Relaxed surfaces of Cu4Si (I4/m)

Miller indices refer to the conventional cell with roughly a = 5.7 Å, c = 3.7 Å. A slab's termination, or an adsorbate's site, needn't be the most stable one. Unless it was free, the lattice is the bulk crystal's, which may come from another functional.

A (121) slab with O2H added as an adsorbate (40 Cu, 1 H, 2 O and 10 Si atoms), relaxed in RPBE with the first 30 atoms held:
53
Lattice="2.3422 6.5236 0 -8.9588 0 0 0 0 22.6956" pbc="T T F"
Cu -7.4 2.49 5.822
Cu -2.921 2.49 5.822
Cu -5.136 3.766 5.827
Cu -0.656 3.766 5.827
Cu -5.144 6.476 5.818
Cu -0.664 6.476 5.818
Si -5.198 1.185 5.868
Si -0.718 1.185 5.868
Cu -2.906 5.148 5.867
Cu 1.574 5.148 5.867
Si -3.66 3.881 7.918
Si 0.819 3.881 7.918
Cu -8.23 1.265 8.023
Cu -3.751 1.265 8.023
Cu -5.976 2.577 7.989
Cu -1.496 2.577 7.989
Cu -5.835 5.152 7.963
Cu -1.355 5.152 7.963
Cu -3.593 6.493 7.973
Cu 0.887 6.493 7.973
Si -4.479 0 10.098
Si 0 0 10.098
Cu -6.679 1.279 10.124
Cu -2.2 1.279 10.124
Cu -4.412 2.623 10.098
Cu 0.067 2.623 10.098
Cu -6.684 3.901 10.098
Cu -2.204 3.901 10.098
Cu -4.417 5.244 10.072
Cu 0.062 5.244 10.072
Cu -2.869 5.254 12.145
Cu -7.514 0.033 12.242
Cu -3.025 0.039 12.18
Cu -5.253 1.35 12.2
Cu -0.753 1.369 12.248
Si -7.433 2.627 12.236
Cu -5.089 3.936 12.189
Cu 1.614 5.222 12.18
Si -2.908 2.645 12.287
Cu -0.622 3.936 12.268
Cu -1.543 0.006 14.302
Cu -3.744 1.367 14.309
Cu -5.922 2.704 14.281
Si -5.877 5.276 14.309
Si -1.459 5.376 14.265
Cu -5.926 0.021 14.356
Cu -8.145 1.185 14.414
Cu -1.597 2.733 14.381
Cu -3.722 4.033 14.385
Cu 0.879 4.076 14.443
O 0.054 2.613 15.625
O 0.241 2.673 17.141
H -0.361 1.951 17.408

A (121) slab with O2H added as an adsorbate (40 Cu, 1 H, 2 O and 10 Si atoms), relaxed in RPBE with the first 30 atoms held:
53
Lattice="2.3422 6.5236 0 -8.9588 0 0 0 0 22.6956" pbc="T T F"
Cu -7.4 2.49 5.822
Cu -2.921 2.49 5.822
Cu -5.136 3.766 5.827
Cu -0.656 3.766 5.827
Cu -5.144 6.476 5.818
Cu -0.664 6.476 5.818
Si -5.198 1.185 5.868
Si -0.718 1.185 5.868
Cu -2.906 5.148 5.867
Cu 1.574 5.148 5.867
Si -3.66 3.881 7.918
Si 0.819 3.881 7.918
Cu -8.23 1.265 8.023
Cu -3.751 1.265 8.023
Cu -5.976 2.577 7.989
Cu -1.496 2.577 7.989
Cu -5.835 5.152 7.963
Cu -1.355 5.152 7.963
Cu -3.593 6.493 7.973
Cu 0.887 6.493 7.973
Si -4.479 0 10.098
Si 0 0 10.098
Cu -6.679 1.279 10.124
Cu -2.2 1.279 10.124
Cu -4.412 2.623 10.098
Cu 0.067 2.623 10.098
Cu -6.684 3.901 10.098
Cu -2.204 3.901 10.098
Cu -4.417 5.244 10.072
Cu 0.062 5.244 10.072
Cu 1.617 5.271 12.119
Cu -3.013 0.018 12.19
Cu -0.758 1.362 12.237
Si -2.938 2.657 12.217
Cu -5.14 3.906 12.224
Cu -0.648 3.94 12.17
Cu -2.875 5.28 12.18
Cu -7.476 0.029 12.286
Cu -5.256 1.364 12.253
Si -7.414 2.616 12.298
Cu -3.603 1.379 14.253
Cu -1.474 2.774 14.326
Cu -3.649 4.03 14.329
Cu 0.802 4.014 14.269
Si -5.918 5.262 14.253
Si -1.375 5.307 14.296
Cu -8.281 1.346 14.374
Cu 0.859 6.516 14.357
Cu -5.866 0 14.469
Cu -5.874 2.795 14.483
O -6.03 1.404 15.95
O -7.477 1.508 16.469
H -7.538 0.658 16.949

A (121) slab with H added as an adsorbate (40 Cu, 1 H and 10 Si atoms), relaxed in RPBE with the first 30 atoms held:
51
Lattice="2.3422 6.5236 0 -8.9588 0 0 0 0 22.6956" pbc="T T F"
Cu -7.4 2.49 5.822
Cu -2.921 2.49 5.822
Cu -5.136 3.766 5.827
Cu -0.656 3.766 5.827
Cu -5.144 6.476 5.818
Cu -0.664 6.476 5.818
Si -5.198 1.185 5.868
Si -0.718 1.185 5.868
Cu -2.906 5.148 5.867
Cu 1.574 5.148 5.867
Si -3.66 3.881 7.918
Si 0.819 3.881 7.918
Cu -8.23 1.265 8.023
Cu -3.751 1.265 8.023
Cu -5.976 2.577 7.989
Cu -1.496 2.577 7.989
Cu -5.835 5.152 7.963
Cu -1.355 5.152 7.963
Cu -3.593 6.493 7.973
Cu 0.887 6.493 7.973
Si -4.479 0 10.098
Si 0 0 10.098
Cu -6.679 1.279 10.124
Cu -2.2 1.279 10.124
Cu -4.412 2.623 10.098
Cu 0.067 2.623 10.098
Cu -6.684 3.901 10.098
Cu -2.204 3.901 10.098
Cu -4.417 5.244 10.072
Cu 0.062 5.244 10.072
Cu -2.869 5.272 12.148
Cu -7.52 0.044 12.244
Cu -3.021 0.03 12.201
Cu -5.254 1.372 12.224
Cu -0.778 1.352 12.224
Si -7.427 2.638 12.216
Cu -5.088 3.946 12.204
Cu -0.643 3.934 12.219
Cu 1.61 5.208 12.194
Si -2.911 2.646 12.3
Cu -3.702 1.375 14.314
Cu -5.93 2.746 14.327
Si -5.889 5.312 14.319
Si -1.446 5.349 14.292
Cu 0.842 6.505 14.341
Cu -5.95 0.034 14.362
Cu -8.184 1.334 14.368
Cu -1.457 2.722 14.435
Cu -3.658 4.015 14.363
Cu 0.79 3.993 14.447
H 0.114 2.617 15.287

A (121) slab with H added as an adsorbate (40 Cu, 1 H and 10 Si atoms), relaxed in RPBE with the first 30 atoms held:
51
Lattice="2.3422 6.5236 0 -8.9588 0 0 0 0 22.6956" pbc="T T F"
Cu -7.4 2.49 5.822
Cu -2.921 2.49 5.822
Cu -5.136 3.766 5.827
Cu -0.656 3.766 5.827
Cu -5.144 6.476 5.818
Cu -0.664 6.476 5.818
Si -5.198 1.185 5.868
Si -0.718 1.185 5.868
Cu -2.906 5.148 5.867
Cu 1.574 5.148 5.867
Si -3.66 3.881 7.918
Si 0.819 3.881 7.918
Cu -8.23 1.265 8.023
Cu -3.751 1.265 8.023
Cu -5.976 2.577 7.989
Cu -1.496 2.577 7.989
Cu -5.835 5.152 7.963
Cu -1.355 5.152 7.963
Cu -3.593 6.493 7.973
Cu 0.887 6.493 7.973
Si -4.479 0 10.098
Si 0 0 10.098
Cu -6.679 1.279 10.124
Cu -2.2 1.279 10.124
Cu -4.412 2.623 10.098
Cu 0.067 2.623 10.098
Cu -6.684 3.901 10.098
Cu -2.204 3.901 10.098
Cu -4.417 5.244 10.072
Cu 0.062 5.244 10.072
Cu -7.469 0.014 12.244
Cu -5.238 1.356 12.186
Cu -0.751 1.353 12.204
Cu -5.122 3.916 12.217
Cu -0.623 3.93 12.186
Cu -2.854 5.275 12.17
Cu 1.624 5.262 12.155
Cu -3.012 0.047 12.251
Si -7.398 2.626 12.288
Si -2.949 2.639 12.275
Cu -8.194 1.341 14.325
Cu -1.46 2.703 14.335
Cu 0.818 3.976 14.341
Cu -3.636 4.06 14.34
Si -5.88 5.293 14.318
Si -1.364 5.259 14.282
Cu -1.458 0.001 14.364
Cu -5.911 0.05 14.435
Cu -3.688 1.364 14.377
Cu -5.921 2.748 14.436
H -5.183 1.425 15.27

A (121) slab with H added as an adsorbate (40 Cu, 1 H and 10 Si atoms), relaxed in RPBE with the first 30 atoms held:
51
Lattice="2.3422 6.5236 0 -8.9588 0 0 0 0 22.6956" pbc="T T F"
Cu -7.4 2.49 5.822
Cu -2.921 2.49 5.822
Cu -5.136 3.766 5.827
Cu -0.656 3.766 5.827
Cu -5.144 6.476 5.818
Cu -0.664 6.476 5.818
Si -5.198 1.185 5.868
Si -0.718 1.185 5.868
Cu -2.906 5.148 5.867
Cu 1.574 5.148 5.867
Si -3.66 3.881 7.918
Si 0.819 3.881 7.918
Cu -8.23 1.265 8.023
Cu -3.751 1.265 8.023
Cu -5.976 2.577 7.989
Cu -1.496 2.577 7.989
Cu -5.835 5.152 7.963
Cu -1.355 5.152 7.963
Cu -3.593 6.493 7.973
Cu 0.887 6.493 7.973
Si -4.479 0 10.098
Si 0 0 10.098
Cu -6.679 1.279 10.124
Cu -2.2 1.279 10.124
Cu -4.412 2.623 10.098
Cu 0.067 2.623 10.098
Cu -6.684 3.901 10.098
Cu -2.204 3.901 10.098
Cu -4.417 5.244 10.072
Cu 0.062 5.244 10.072
Cu -3.037 0.037 12.21
Cu -7.505 0.051 12.23
Cu -0.774 1.365 12.241
Si -7.427 2.649 12.154
Si -2.945 2.65 12.244
Cu -5.137 3.942 12.239
Cu -0.622 3.938 12.228
Cu -2.869 5.246 12.165
Cu 1.606 5.232 12.197
Cu -5.279 1.39 12.253
Cu -8.185 1.396 14.347
Cu -3.736 1.389 14.31
Cu -1.533 2.758 14.342
Si -1.426 5.333 14.313
Si -5.894 5.399 14.308
Cu -5.937 0.025 14.367
Cu -1.49 0.05 14.36
Cu -5.991 2.781 14.423
Cu -3.73 4.026 14.382
Cu 0.749 4.043 14.464
H -7.522 2.684 15.304

A (121) slab with S added as an adsorbate (40 Cu, 1 S and 10 Si atoms), relaxed in RPBE with the first 30 atoms held:
51
Lattice="2.3422 6.5236 0 -8.9588 0 0 0 0 22.6956" pbc="T T F"
Cu -7.4 2.49 5.822
Cu -2.921 2.49 5.822
Cu -5.136 3.766 5.827
Cu -0.656 3.766 5.827
Cu -5.144 6.476 5.818
Cu -0.664 6.476 5.818
Si -5.198 1.185 5.868
Si -0.718 1.185 5.868
Cu -2.906 5.148 5.867
Cu 1.574 5.148 5.867
Si -3.66 3.881 7.918
Si 0.819 3.881 7.918
Cu -8.23 1.265 8.023
Cu -3.751 1.265 8.023
Cu -5.976 2.577 7.989
Cu -1.496 2.577 7.989
Cu -5.835 5.152 7.963
Cu -1.355 5.152 7.963
Cu -3.593 6.493 7.973
Cu 0.887 6.493 7.973
Si -4.479 0 10.098
Si 0 0 10.098
Cu -6.679 1.279 10.124
Cu -2.2 1.279 10.124
Cu -4.412 2.623 10.098
Cu 0.067 2.623 10.098
Cu -6.684 3.901 10.098
Cu -2.204 3.901 10.098
Cu -4.417 5.244 10.072
Cu 0.062 5.244 10.072
Cu -2.876 5.262 12.141
Cu -7.526 0.034 12.245
Cu -3.022 0.044 12.197
Cu -5.266 1.355 12.224
Cu -0.759 1.36 12.223
Si -7.434 2.629 12.204
Cu -5.099 3.92 12.197
Cu 1.594 5.196 12.226
Si -2.896 2.643 12.308
Cu -0.645 3.936 12.262
Cu -1.523 0.038 14.335
Cu -3.754 1.386 14.312
Cu -5.982 2.73 14.322
Si -5.867 5.271 14.281
Si -1.456 5.393 14.273
Cu -5.934 0.01 14.362
Cu -8.15 1.218 14.403
Cu -3.702 4.014 14.365
Cu -1.542 2.715 14.465
Cu 0.805 4.093 14.543
S 0.085 2.541 16.028

A (121) slab with S added as an adsorbate (40 Cu, 1 S and 10 Si atoms), relaxed in RPBE with the first 30 atoms held:
51
Lattice="2.3422 6.5236 0 -8.9588 0 0 0 0 22.6956" pbc="T T F"
Cu -7.4 2.49 5.822
Cu -2.921 2.49 5.822
Cu -5.136 3.766 5.827
Cu -0.656 3.766 5.827
Cu -5.144 6.476 5.818
Cu -0.664 6.476 5.818
Si -5.198 1.185 5.868
Si -0.718 1.185 5.868
Cu -2.906 5.148 5.867
Cu 1.574 5.148 5.867
Si -3.66 3.881 7.918
Si 0.819 3.881 7.918
Cu -8.23 1.265 8.023
Cu -3.751 1.265 8.023
Cu -5.976 2.577 7.989
Cu -1.496 2.577 7.989
Cu -5.835 5.152 7.963
Cu -1.355 5.152 7.963
Cu -3.593 6.493 7.973
Cu 0.887 6.493 7.973
Si -4.479 0 10.098
Si 0 0 10.098
Cu -6.679 1.279 10.124
Cu -2.2 1.279 10.124
Cu -4.412 2.623 10.098
Cu 0.067 2.623 10.098
Cu -6.684 3.901 10.098
Cu -2.204 3.901 10.098
Cu -4.417 5.244 10.072
Cu 0.062 5.244 10.072
Cu -2.868 5.27 12.134
Cu -2.988 0.031 12.225
Cu -5.222 1.349 12.21
Cu -5.113 3.923 12.161
Cu -0.645 3.929 12.211
Cu 1.616 5.282 12.186
Cu -7.498 0.055 12.265
Cu -0.764 1.37 12.265
Si -7.427 2.616 12.266
Si -2.912 2.638 12.269
Cu -3.68 1.372 14.325
Cu -5.904 2.689 14.327
Cu -3.696 4.027 14.311
Cu 0.867 3.992 14.321
Si -5.846 5.236 14.259
Si -1.41 5.352 14.26
Cu -5.909 0.023 14.372
Cu -8.125 1.328 14.442
Cu -1.481 2.874 14.457
Cu 0.854 6.481 14.505
S -0.772 1.484 16.028

A (121) slab with S added as an adsorbate (40 Cu, 1 S and 10 Si atoms), relaxed in RPBE with the first 30 atoms held:
51
Lattice="2.3422 6.5236 0 -8.9588 0 0 0 0 22.6956" pbc="T T F"
Cu -7.4 2.49 5.822
Cu -2.921 2.49 5.822
Cu -5.136 3.766 5.827
Cu -0.656 3.766 5.827
Cu -5.144 6.476 5.818
Cu -0.664 6.476 5.818
Si -5.198 1.185 5.868
Si -0.718 1.185 5.868
Cu -2.906 5.148 5.867
Cu 1.574 5.148 5.867
Si -3.66 3.881 7.918
Si 0.819 3.881 7.918
Cu -8.23 1.265 8.023
Cu -3.751 1.265 8.023
Cu -5.976 2.577 7.989
Cu -1.496 2.577 7.989
Cu -5.835 5.152 7.963
Cu -1.355 5.152 7.963
Cu -3.593 6.493 7.973
Cu 0.887 6.493 7.973
Si -4.479 0 10.098
Si 0 0 10.098
Cu -6.679 1.279 10.124
Cu -2.2 1.279 10.124
Cu -4.412 2.623 10.098
Cu 0.067 2.623 10.098
Cu -6.684 3.901 10.098
Cu -2.204 3.901 10.098
Cu -4.417 5.244 10.072
Cu 0.062 5.244 10.072
Cu -7.52 0.033 12.19
Cu -3.029 0.039 12.216
Cu -5.242 1.36 12.227
Si -2.945 2.633 12.2
Cu -5.104 3.942 12.239
Cu -2.877 5.208 12.206
Cu 1.599 5.25 12.156
Cu -0.798 1.373 12.256
Si -7.39 2.653 12.256
Cu -0.651 3.896 12.26
Si -1.362 5.318 14.246
Cu -5.986 0.037 14.318
Cu -8.175 1.386 14.292
Si -5.906 5.333 14.3
Cu -1.426 0.011 14.381
Cu -3.717 1.252 14.368
Cu -5.958 2.735 14.374
Cu 0.805 4.008 14.379
Cu -1.474 2.752 14.507
Cu -3.734 4.085 14.535
S -3.13 2.546 16.073

A (121) slab (16 Cu and 4 Si atoms), relaxed in RPBE:
20
Lattice="4.4794 0 0 -2.1372 6.5236 0 0 0 20.575" pbc="T T F"
Si 3.712 1.171 7.117
Cu 1.532 2.496 7.079
Cu -0.686 3.765 7.071
Cu 1.538 5.153 7.138
Cu -0.699 6.477 7.072
Cu 2.985 2.561 9.22
Si 0.809 3.864 9.163
Cu -1.37 5.136 9.219
Cu 0.713 1.24 9.26
Cu 0.867 6.483 9.256
Cu 0.068 2.628 11.315
Cu 2.256 3.909 11.319
Si 4.451 0.004 11.412
Cu 2.275 1.307 11.355
Cu 0.014 5.256 11.356
Cu 1.585 5.238 13.437
Cu 1.467 0.103 13.504
Cu 3.728 1.372 13.496
Si 1.548 2.696 13.458
Cu -0.658 3.914 13.503

A (121) slab with N added as an adsorbate (32 Cu, 1 N and 8 Si atoms), relaxed in RPBE with the first 20 atoms held:
41
Lattice="2.3422 6.5236 0 -8.9588 0 0 0 0 20.575" pbc="T T F"
Cu -7.427 2.496 5.829
Cu -2.948 2.496 5.829
Cu -5.165 3.765 5.821
Cu -0.686 3.765 5.821
Cu -5.178 6.477 5.822
Cu -0.699 6.477 5.822
Si -5.247 1.171 5.867
Si -0.767 1.171 5.867
Cu -2.941 5.153 5.888
Cu 1.538 5.153 5.888
Si -3.67 3.864 7.913
Si 0.809 3.864 7.913
Cu -8.246 1.24 8.01
Cu -3.767 1.24 8.01
Cu -5.974 2.561 7.97
Cu -1.495 2.561 7.97
Cu -5.85 5.136 7.969
Cu -1.37 5.136 7.969
Cu -3.612 6.483 8.006
Cu 0.867 6.483 8.006
Cu 0.078 2.629 10.032
Cu -6.713 3.895 10.049
Cu -2.236 3.888 10.034
Si -0.042 0.003 10.121
Cu -6.648 1.279 10.145
Cu -2.208 1.307 10.139
Cu -4.418 2.593 10.117
Cu -4.484 5.218 10.079
Cu -0.017 5.272 10.143
Si -2.155 6.511 10.079
Cu -2.927 5.253 12.106
Cu -7.512 0.032 12.222
Cu -0.662 1.37 12.195
Si -7.423 2.69 12.184
Cu -5.19 3.941 12.227
Cu 1.58 5.249 12.159
Si -2.749 2.86 12.275
Cu -0.604 3.917 12.26
Cu -3.021 0.032 12.352
Cu -5.38 1.383 12.437
N -3.639 1.7 13.16

A (121) slab with N added as an adsorbate (32 Cu, 1 N and 8 Si atoms), relaxed in RPBE with the first 20 atoms held:
41
Lattice="2.3422 6.5236 0 -8.9588 0 0 0 0 20.575" pbc="T T F"
Cu -7.427 2.496 5.829
Cu -2.948 2.496 5.829
Cu -5.165 3.765 5.821
Cu -0.686 3.765 5.821
Cu -5.178 6.477 5.822
Cu -0.699 6.477 5.822
Si -5.247 1.171 5.867
Si -0.767 1.171 5.867
Cu -2.941 5.153 5.888
Cu 1.538 5.153 5.888
Si -3.67 3.864 7.913
Si 0.809 3.864 7.913
Cu -8.246 1.24 8.01
Cu -3.767 1.24 8.01
Cu -5.974 2.561 7.97
Cu -1.495 2.561 7.97
Cu -5.85 5.136 7.969
Cu -1.37 5.136 7.969
Cu -3.612 6.483 8.006
Cu 0.867 6.483 8.006
Cu -2.219 3.906 10.03
Si -4.488 0.01 10.098
Cu -6.677 1.278 10.115
Cu -2.191 1.301 10.09
Cu -4.405 2.627 10.077
Cu 0.076 2.613 10.069
Cu -6.696 3.877 10.137
Cu -4.484 5.227 10.104
Cu 0.041 5.235 10.1
Si 2.288 6.478 10.143
Cu -2.867 5.264 12.13
Cu -3.003 0.066 12.223
Cu -5.184 1.339 12.218
Si -2.906 2.661 12.183
Cu -0.728 3.904 12.182
Cu -7.456 0.038 12.255
Cu -0.797 1.336 12.263
Si -7.609 2.403 12.282
Cu 1.594 5.27 12.274
Cu -4.974 3.908 12.412
N -6.736 3.621 13.101
